Relaxed surfaces of CeHf2N4 (Pnma)

Miller indices refer to the conventional cell with roughly a = 9.8 Å, b = 3.2 Å, c = 11.5 Å. A slab's termination, or an adsorbate's site, needn't be the most stable one. Unless it was free, the lattice is the bulk crystal's, which may come from another functional.

A (001) slab (4 Ce, 8 Hf and 16 N atoms), relaxed in r2SCAN:
28
Lattice="3.2472 0 0 0 9.6867 0 0 0 26.1734" pbc="T T F"
N 2.435 0.163 8.037
Ce 2.435 2.221 8.694
N 0.812 6.879 8.712
N 0.812 3.964 8.996
Hf 2.435 5.655 9.016
Hf 0.812 8.957 8.981
N 0.812 1.308 10.113
N 2.435 8.481 10.698
N 2.435 5.518 11.03
Hf 0.812 3.991 11.484
Hf 2.435 0.719 11.651
Ce 0.812 7.244 11.821
N 2.435 2.817 12.298
N 0.812 0.242 12.867
N 0.812 5.085 13.306
N 2.435 7.66 13.876
Ce 0.812 2.401 14.353
Hf 2.435 5.562 14.523
Hf 0.812 8.834 14.69
N 2.435 0.675 15.143
N 2.435 3.637 15.475
N 0.812 6.151 16.06
Hf 2.435 0.811 17.157
Hf 0.812 4.113 17.192
N 0.812 8.807 17.177
N 0.812 2.035 17.461
Ce 2.435 7.064 17.48
N 2.435 5.006 18.137

A (001) slab with H added as an adsorbate (8 Ce, 1 H, 16 Hf and 32 N atoms, net moment 1 μB), relaxed in r2SCAN with the first 28 atoms held:
57
Lattice="6.4944 0 0 0 9.6867 0 0 0 26.1734" pbc="T T F"
N 2.435 0.163 6.787
N 5.683 0.163 6.787
Ce 2.435 2.221 7.444
Ce 5.683 2.221 7.444
N 0.812 6.879 7.462
N 4.059 6.879 7.462
N 0.812 3.964 7.746
N 4.059 3.964 7.746
Hf 0.812 8.957 7.731
Hf 4.059 8.957 7.731
Hf 2.435 5.655 7.766
Hf 5.683 5.655 7.766
N 0.812 1.308 8.863
N 4.059 1.308 8.863
N 2.435 8.481 9.448
N 5.683 8.481 9.448
N 2.435 5.518 9.78
N 5.683 5.518 9.78
Hf 0.812 3.991 10.234
Hf 4.059 3.991 10.234
Hf 2.435 0.719 10.401
Hf 5.683 0.719 10.401
Ce 0.812 7.244 10.571
Ce 4.059 7.244 10.571
N 2.435 2.817 11.048
N 5.683 2.817 11.048
N 0.812 0.242 11.617
N 4.059 0.242 11.617
N 0.811 5.047 12.114
N 4.061 5.019 12.128
N 2.464 7.617 12.436
N 5.656 7.617 12.436
Ce 0.799 2.428 13.099
Ce 4.07 2.468 13.107
Hf 2.438 5.626 13.279
Hf 5.681 5.632 13.282
Hf 0.812 8.764 13.355
Hf 4.059 8.816 13.369
N 2.398 0.363 14.144
N 5.722 0.363 14.147
N 2.411 3.69 14.293
N 5.706 3.693 14.296
N 4.059 6.357 14.805
N 0.811 6.632 14.752
Hf 4.06 4.14 15.942
Hf 0.813 4.053 15.975
Hf 2.463 0.82 16.122
Hf 5.656 0.818 16.125
N 4.06 2.087 16.291
N 0.812 2.059 16.367
Ce 2.463 7.121 16.352
Ce 5.654 7.119 16.356
N 4.057 8.847 16.507
N 0.811 8.929 16.85
N 2.427 5.043 16.871
N 5.692 5.043 16.873
H 0.816 9.027 17.877

A (001) slab with H added as an adsorbate (8 Ce, 1 H, 16 Hf and 32 N atoms, net moment 2.6 μB), relaxed in r2SCAN with the first 28 atoms held:
57
Lattice="6.4944 0 0 0 9.6867 0 0 0 26.1734" pbc="T T F"
N 2.435 0.163 6.787
N 5.683 0.163 6.787
Ce 2.435 2.221 7.444
Ce 5.683 2.221 7.444
N 0.812 6.879 7.462
N 4.059 6.879 7.462
N 0.812 3.964 7.746
N 4.059 3.964 7.746
Hf 0.812 8.957 7.731
Hf 4.059 8.957 7.731
Hf 2.435 5.655 7.766
Hf 5.683 5.655 7.766
N 0.812 1.308 8.863
N 4.059 1.308 8.863
N 2.435 8.481 9.448
N 5.683 8.481 9.448
N 2.435 5.518 9.78
N 5.683 5.518 9.78
Hf 0.812 3.991 10.234
Hf 4.059 3.991 10.234
Hf 2.435 0.719 10.401
Hf 5.683 0.719 10.401
Ce 0.812 7.244 10.571
Ce 4.059 7.244 10.571
N 2.435 2.817 11.048
N 5.683 2.817 11.048
N 0.812 0.242 11.617
N 4.059 0.242 11.617
N 4.09 5.005 12.146
N 0.83 4.995 12.167
N 5.707 7.601 12.41
N 2.382 7.621 12.487
Ce 0.899 2.471 13.047
Ce 4.136 2.391 13.08
Hf 2.482 5.639 13.324
Hf 5.654 5.654 13.302
Hf 4.027 8.733 13.376
Hf 0.797 8.833 13.384
N 2.445 0.412 14.158
N 5.609 0.38 14.23
N 5.73 3.721 14.489
N 2.487 3.764 14.482
N 4.086 6.613 14.584
N 0.93 6.312 14.9
N 0.308 7.461 15.154
Hf 0.858 4.08 15.952
Hf 4.101 4.054 16.007
Hf 2.499 0.798 16.157
Hf 5.731 0.993 16.154
N 0.888 2.039 16.506
N 4.078 2.053 16.524
Ce 4.523 7.144 16.572
N 5.757 5.223 16.919
N 2.781 8.562 16.937
N 2.559 5.236 16.975
Ce 1.218 6.931 17.205
H 5.928 9.036 17.249

A (001) slab (8 Ce, 16 Hf and 32 N atoms), relaxed in r2SCAN with the first 28 atoms held:
56
Lattice="6.4944 0 0 0 9.6867 0 0 0 26.1734" pbc="T T F"
N 2.435 0.163 6.787
N 5.683 0.163 6.787
Ce 2.435 2.221 7.444
Ce 5.683 2.221 7.444
N 0.812 6.879 7.462
N 4.059 6.879 7.462
N 0.812 3.964 7.746
N 4.059 3.964 7.746
Hf 0.812 8.957 7.731
Hf 4.059 8.957 7.731
Hf 2.435 5.655 7.766
Hf 5.683 5.655 7.766
N 0.812 1.308 8.863
N 4.059 1.308 8.863
N 2.435 8.481 9.448
N 5.683 8.481 9.448
N 2.435 5.518 9.78
N 5.683 5.518 9.78
Hf 0.812 3.991 10.234
Hf 4.059 3.991 10.234
Hf 2.435 0.719 10.401
Hf 5.683 0.719 10.401
Ce 0.812 7.244 10.571
Ce 4.059 7.244 10.571
N 2.435 2.817 11.048
N 5.683 2.817 11.048
N 0.812 0.242 11.617
N 4.059 0.242 11.617
N 0.812 5.085 12.056
N 4.059 5.085 12.056
N 2.435 7.661 12.624
N 5.683 7.661 12.624
Ce 0.813 2.4 13.103
Ce 4.06 2.402 13.097
Hf 2.436 5.562 13.272
Hf 5.683 5.562 13.272
Hf 0.812 8.834 13.438
Hf 4.059 8.834 13.44
N 2.436 0.676 13.893
N 5.682 0.675 13.893
N 2.438 3.637 14.224
N 5.682 3.637 14.225
N 0.813 6.149 14.81
N 4.06 6.15 14.809
Hf 2.437 0.81 15.906
Hf 5.682 0.811 15.906
Hf 0.813 4.112 15.942
Hf 4.06 4.112 15.941
N 0.813 8.804 15.926
N 4.06 8.807 15.926
N 0.812 2.033 16.209
N 4.059 2.034 16.214
Ce 2.437 7.063 16.227
Ce 5.683 7.063 16.228
N 2.437 5.006 16.885
N 5.684 5.006 16.885
